Relaxed surfaces of La2NaSbO6 (P21/c)

Miller indices refer to the conventional cell with roughly a = 5.7 Å, b = 6.0 Å, c = 9.9 Å, beta = 124.4°. A slab's termination, or an adsorbate's site, needn't be the most stable one. Unless it was free, the lattice is the bulk crystal's, which may come from another functional.

A (011) slab (24 La, 12 Na, 72 O and 12 Sb atoms), relaxed in r2SCAN:
120
Lattice="11.3898 0 0 5.6016 10.1099 0 0 0 30.0856" pbc="T T F"
Na 16.894 10.022 7.984
Na 13.953 5.038 8.103
O 12.612 3.403 8.699
O 6.798 3.984 8.867
O 13.344 6.99 8.853
La 8.27 2.066 8.983
O 7.899 6.929 9.012
O 15.885 8.485 9.162
O 7.351 9.794 9.219
O 5.164 1.685 9.304
O 10.164 8.704 9.3
O 13.279 9.922 9.274
O 10.556 1.562 9.354
La 2.838 1.722 9.359
O 9.801 4.275 9.522
La 5.728 6.464 9.516
La 11.113 6.596 9.469
O 4.048 4.333 9.58
Sb 14.141 8.319 10.072
Sb 11.323 3.228 10.191
Sb 8.435 8.381 10.168
Sb 5.621 3.342 10.28
La 5.803 0.017 11.02
O 7.201 2.335 11.012
O 1.367 2.174 11.098
O 11.957 4.935 11.062
O 15.099 6.935 11.234
O 12.495 7.997 11.227
La 16.974 10.097 11.206
O 6.815 8.007 11.325
O 6.152 4.941 11.355
O 9.433 7.024 11.367
O 8.952 9.838 11.444
O 14.714 9.624 11.543
La 2.849 4.81 11.733
La 8.557 4.77 11.681
O 4.454 2.717 11.777
O 10.208 2.816 11.829
Na 8.459 1.515 12.683
Na 5.568 6.622 12.746
Na 11.298 6.585 12.697
Na 2.731 1.528 12.783
O 6.581 0.276 13.346
O 0.937 0.235 13.385
La 8.35 8.464 13.539
La 13.994 8.452 13.517
O 2.101 3.51 13.724
O 7.801 3.524 13.697
O 4.365 5.08 13.92
O 10.053 5.106 13.91
La 5.528 2.985 14.026
O 13.174 6.246 14.003
La 11.187 2.986 14.052
O 7.473 6.279 14.059
O 4.878 8.208 14.218
O 10.624 8.174 14.241
O 4.004 0.707 14.441
O 9.744 0.781 14.415
Sb 2.754 4.835 15.043
Sb 8.449 4.835 15.043
Sb 5.555 9.89 15.043
Sb 11.25 9.89 15.043
O 12.894 8.963 15.645
O 7.154 8.889 15.671
O 6.274 1.496 15.845
O 12.02 1.462 15.867
O 9.425 3.391 16.027
La 5.711 6.683 16.033
O 3.725 3.424 16.083
La 11.37 6.685 16.059
O 6.845 4.564 16.175
O 12.534 4.59 16.166
O 9.097 6.146 16.389
O 14.797 6.16 16.362
La 8.548 1.206 16.546
La 2.904 1.217 16.569
O 10.317 9.394 16.739
O 15.961 9.434 16.701
Na 11.33 3.047 17.34
Na 14.167 8.141 17.303
Na 5.6 3.085 17.388
Na 8.439 8.155 17.403
O 6.69 6.853 18.257
O 12.444 6.953 18.309
La 8.341 4.899 18.404
La 14.049 4.86 18.353
O 2.184 0.046 18.543
O 13.548 9.941 18.641
O 7.465 2.646 18.718
O 10.746 4.729 18.73
O 10.083 1.663 18.761
O 4.403 1.673 18.859
O 1.799 2.735 18.851
La 5.526 9.683 18.88
O 4.941 4.735 19.024
O 15.531 7.496 18.988
O 9.698 7.335 19.073
La 11.095 9.653 19.066
Sb 11.277 6.328 19.806
Sb 8.464 1.289 19.918
Sb 5.575 6.442 19.895
Sb 2.757 1.35 20.014
O 12.85 5.336 20.505
La 5.785 3.073 20.617
La 11.17 3.206 20.57
O 7.097 5.395 20.563
La 14.06 7.948 20.727
O 6.342 8.108 20.731
O 6.734 0.966 20.786
O 11.734 7.985 20.781
O 9.221 9.857 20.812
O 1.013 1.185 20.923
O 15.148 9.986 20.867
O 8.999 2.741 21.074
La 8.628 7.604 21.103
O 3.554 2.68 21.232
O 10.1 5.686 21.218
O 4.286 6.266 21.387
Na 2.945 4.632 21.982
Na 5.606 9.758 22.102

A (011) slab (12 La, 6 Na, 36 O and 6 Sb atoms), relaxed in r2SCAN with the first 20 atoms held:
60
Lattice="5.6949 0 0 -0.0933 10.1099 0 0 0 29.3338" pbc="T T F"
O 4.759 3.189 12.635
La 2.965 5.17 12.822
O 3.555 0.028 12.96
O 1.224 8.501 13.19
O 3.83 7.381 13.265
La 0.164 0.517 13.373
O 0.661 5.414 13.413
O 1.67 2.776 13.679
Sb 0.047 3.737 14.291
Sb 2.847 8.792 14.291
O 4.118 4.697 14.903
O 5.127 2.059 15.169
La 5.624 6.956 15.209
O 1.959 0.092 15.317
O 4.471 9.082 15.392
O 2.233 7.445 15.622
La 2.823 2.303 15.76
O 1.029 4.284 15.947
Na 0.093 0.44 16.699
Na 2.894 5.495 16.699
O 4.581 9.853 7.984
La 3.029 1.504 8.125
O 3.486 6.671 8.317
O 3.635 3.721 8.634
O 0.989 5.103 8.612
La -0.044 7.186 8.585
O 0.787 1.898 8.687
O 1.601 9.432 8.869
Sb 0.078 0.252 9.519
Sb 2.746 5.291 9.471
O 4.148 1.23 10.165
La 5.571 3.535 10.234
O 5.097 8.661 10.425
O 1.832 6.734 10.597
O 4.35 5.577 10.689
La 2.764 8.827 10.821
O 2.132 4.018 10.938
O 1.034 0.72 11.232
Na 2.86 2.009 11.819
Na -0.003 7.011 11.857
La 2.928 8.766 17.517
O 4.36 6.778 17.876
O 3.435 3.675 18.009
O 3.914 0.867 18.125
O 1.297 1.86 18.121
La 0.128 3.97 18.075
O 1.367 6.156 18.194
O 0.621 8.882 18.182
Sb 0.075 7.259 19.231
Sb 2.91 2.201 19.289
La 0.041 0.436 19.832
La 2.913 5.712 19.919
O 4.444 8.42 20.112
O 4.615 2.473 20.239
O 1.883 3.647 20.197
O 5.214 5.565 20.151
O 2.247 0.812 20.513
O 1.514 7.53 20.54
Na 0.097 3.857 21.449
Na 2.79 9.033 21.391

A (010) slab (8 La, 4 Na, 24 O and 4 Sb atoms), relaxed in r2SCAN:
40
Lattice="5.6949 0 0 -0.0933 8.1643 0 0 0 27.2262" pbc="T T F"
O 2.341 0.108 8.159
O 1.666 3.882 8.257
O 5.069 2.262 8.768
Na 0.064 0.111 8.937
La 2.652 6.251 8.892
La 2.778 1.965 9.304
Sb 0.032 3.997 9.277
O 0.302 5.979 9.265
O 3.984 4.471 10.028
O 3.791 7.602 10.522
O 0.85 3.651 10.982
O 1.184 0.37 11.054
O 3.455 1.872 11.781
La 5.479 6.19 11.759
Sb 2.828 0.027 12.116
Na 2.805 4.054 12.064
O 2.124 6.297 12.35
La 0.045 1.981 12.519
O 4.346 7.764 13.207
O 4.626 4.643 13.456
O 1.825 0.561 13.77
O 1.545 3.682 14.019
La 2.846 6.063 14.707
O 5.018 2.215 14.876
Sb 5.629 4.109 15.11
Na -0.089 8.136 15.162
O 0.56 5.954 15.445
La 2.678 2.108 15.467
O 3.985 4.452 16.172
O 3.651 7.734 16.244
O 0.99 3.52 16.704
O 1.183 0.389 17.198
La 5.579 6.047 17.922
Sb 2.833 8.079 17.95
O 3.196 1.896 17.961
La 5.546 2.169 18.334
Na 2.865 4.193 18.289
O 2.175 6.345 18.458
O 4.466 7.964 18.969
O 5.141 4.19 19.068

A (111) slab (16 La, 8 Na, 48 O and 8 Sb atoms), relaxed in r2SCAN:
80
Lattice="8.2453 0 0 -0.443 11.5495 0 0 0 26.9139" pbc="T T F"
O 3.47 4.244 7.97
O -0.239 8.164 8
O 0.298 2.179 8.105
O 3.702 9.682 8.196
O 5.803 11.373 8.61
La 6.127 8.865 8.85
Na -0.094 5.898 8.884
La 1.656 8.7 9.042
Na 0.198 0.068 9.067
La 6.639 2.694 9.051
O 5.973 5.034 9.111
La 2.154 2.692 9.177
Sb 4.071 5.57 9.18
Sb 3.962 11.328 9.188
O 2.266 6.411 9.294
O 4.439 1.699 9.504
O 2.006 11.416 9.528
O 4.761 7.247 9.984
O 0.469 3.969 10.406
O 7.669 9.703 10.452
O 7.653 1.363 10.861
O 3.779 4.706 10.883
O 4.295 10.615 10.952
O 7.935 6.897 11.054
O 1.813 8.636 11.457
La 1.861 5.895 11.813
O 1.981 2.089 11.861
Na 4.251 2.755 11.888
La 5.94 5.832 11.863
Sb 0.115 2.823 11.99
Na 4.055 8.579 11.965
O 6.485 3.521 12.125
Sb -0.079 8.603 12.051
La 2.124 11.327 12.117
La 6.223 11.275 12.302
O 6.266 8.553 12.618
O 0.162 10.334 13.004
O 0.763 4.285 13.169
O 3.697 6.682 13.227
O 4.785 0.984 13.29
O 8.022 1.725 13.624
O 0.421 7.576 13.687
O 3.355 9.973 13.745
O 3.957 3.924 13.909
O 6.098 5.705 14.296
La 6.14 2.983 14.611
La 1.995 2.931 14.797
O 5.879 10.736 14.789
Na 0.063 5.679 14.949
Sb 4.197 5.655 14.863
Sb 4.003 11.435 14.923
Na -0.132 11.503 15.026
O 2.581 0.619 15.053
La 2.258 8.363 15.101
La 6.424 8.426 15.051
O 2.306 5.622 15.456
O 4.429 7.361 15.86
O 8.069 3.643 15.962
O 0.34 9.552 16.031
O 5.154 1.346 16.053
O 4.695 4.555 16.462
O 3.65 10.289 16.508
O 7.603 7.011 16.93
O 0.122 1.01 17.41
O 2.113 2.842 17.386
O 1.853 7.847 17.62
La 2.407 0.017 17.736
Sb 0.157 2.93 17.725
Sb 0.047 8.688 17.734
Na 4.364 2.641 17.847
O 6.391 9.224 17.803
La 6.168 0.015 17.863
La 2.463 5.558 17.872
Na 4.212 8.36 18.03
La 6.237 5.393 18.064
O 6.561 2.885 18.304
O 0.416 4.576 18.718
O 4.264 0.529 18.809
O 4.358 6.094 18.914
O 0.648 10.014 18.944

A (11-3) slab (16 La, 8 Na, 48 O and 8 Sb atoms), relaxed in r2SCAN:
80
Lattice="8.2453 0 0 0.3141 11.6453 0 0 0 27.0547" pbc="T T F"
O 4.228 5.412 8.232
O 4.112 11.092 8.201
O 7.866 1.232 8.281
O 0.255 6.968 8.256
O 6.572 9.038 8.507
La 6.203 11.411 8.933
Na 4.096 3.123 8.957
Na 4.326 8.862 9.01
La 2.182 11.592 9.106
La 6.238 5.855 9.226
O 6.346 3.446 9.332
La 2.407 6.033 9.278
Sb 8.298 8.584 9.275
O 1.887 2.343 9.385
Sb 8.187 2.788 9.361
O 2.028 8.616 9.611
O 0.478 4.602 9.829
O 8.316 10.438 9.954
O 4.446 6.958 10.479
O 4.772 1.147 10.582
O 7.671 7.644 10.826
O 4.773 9.983 11.048
O 7.995 2.072 11.148
O 3.741 4.222 11.112
O 2.266 0.087 11.436
La 2.028 2.711 11.933
La 5.877 2.849 11.964
O 6.132 5.26 12.027
Na 0.158 5.8 11.951
Na 0.316 11.626 12.025
Sb 4.239 5.876 12.126
Sb 4.47 11.639 12.088
O 2.349 6.452 12.171
La 2.632 8.829 12.17
La 6.513 8.92 12.39
O 6.34 11.523 12.762
O 3.809 1.66 13.121
O 4.79 7.505 13.154
O 0.59 9.651 13.187
O 0.801 4.1 13.467
O 3.825 10.482 13.588
O 0.503 1.276 13.934
O 4.036 4.931 13.868
O 8.081 7.077 13.9
O 6.531 3.059 14.293
La 6.359 5.662 14.664
La 1.994 5.753 14.885
O 2.277 8.13 14.884
Sb 0.387 8.706 14.929
Sb 0.156 2.943 14.967
Na 4.31 2.956 15.029
O 6.74 9.322 15.027
La 6.68 0.088 15.091
La 2.284 0.225 15.121
Na 4.468 8.782 15.104
O 2.046 2.85 15.618
O 4.562 0.864 15.907
O 0.885 10.361 15.943
O 8.099 4.599 16.007
O 5.2 6.938 16.229
O 7.786 1.79 16.473
O 8.426 7.624 16.576
O 4.555 4.144 17.1
O 4.148 9.98 17.225
O 2.598 5.966 17.443
Sb 4.37 0.148 17.694
O 2.425 0.593 17.669
O 6.525 11.136 17.723
Sb 4.573 5.998 17.78
La 2.219 8.549 17.777
La 6.633 8.727 17.829
La 2.444 2.99 17.949
Na 0.3 5.72 18.045
La 6.669 3.171 18.121
Na 0.53 11.459 18.097
O 6.3 5.544 18.548
O 4.692 1.704 18.774
O 4.371 7.614 18.799
O 0.398 9.17 18.823
O 0.514 3.49 18.854

A (10-2) slab (12 La, 6 Na, 36 O and 6 Sb atoms), relaxed in r2SCAN:
60
Lattice="5.9626 0 0 0 10.008 0 0 0 29.5774" pbc="T T F"
Na 0.116 9.923 7.909
O 3.423 2.831 8.558
O 5.608 7.931 8.666
O 1.918 0.243 9.069
La 5.501 3.572 9.248
O 1.103 5.368 9.193
La 3.376 8.362 9.36
O 4.641 0.534 9.584
O 4.301 5.692 9.702
Sb 2.989 1.623 10.006
Sb 0.019 6.688 10.134
O 1.296 2.583 10.566
O 1.649 7.667 10.76
O 4.053 2.885 11.2
La 2.589 4.862 11.183
O 4.894 7.941 11.303
La 0.357 9.941 11.262
O 2.75 0.446 11.64
O 0.234 5.458 11.726
Na 5.956 3.285 12.515
Na 2.958 8.295 12.574
O 5.681 1.113 13.221
O 3.251 6.092 13.174
La 3.312 1.662 13.653
O 1.928 3.635 13.671
La 5.603 6.689 13.659
O 1.041 8.684 13.728
O 4.637 3.917 14.3
O 4.277 8.979 14.333
Sb 2.971 4.926 14.754
Sb 5.953 9.959 14.824
O 1.296 5.906 15.244
O 1.655 0.96 15.277
O 4.022 6.201 15.85
O 4.91 1.242 15.906
La 0.331 3.215 15.924
La 2.622 8.197 15.918
O 2.7 3.764 16.357
O 0.269 8.793 16.403
Na 5.939 6.59 17.003
Na 2.974 1.592 17.062
O 5.731 4.432 17.938
O 3.215 9.427 17.851
La 3.338 4.944 18.316
O 1.913 6.944 18.275
La 5.57 0.015 18.394
O 1.071 1.992 18.378
O 4.63 7.218 18.818
O 4.278 2.294 19.011
Sb 3 8.197 19.444
Sb 0.008 3.254 19.571
O 1.32 9.193 19.875
O 1.659 4.343 19.994
La 0.395 6.524 20.217
La 2.519 1.305 20.33
O 4.084 9.517 20.385
O 4.9 4.634 20.509
O 2.627 6.954 20.911
O 0.442 2.046 21.019
Na 3.097 4.962 21.668
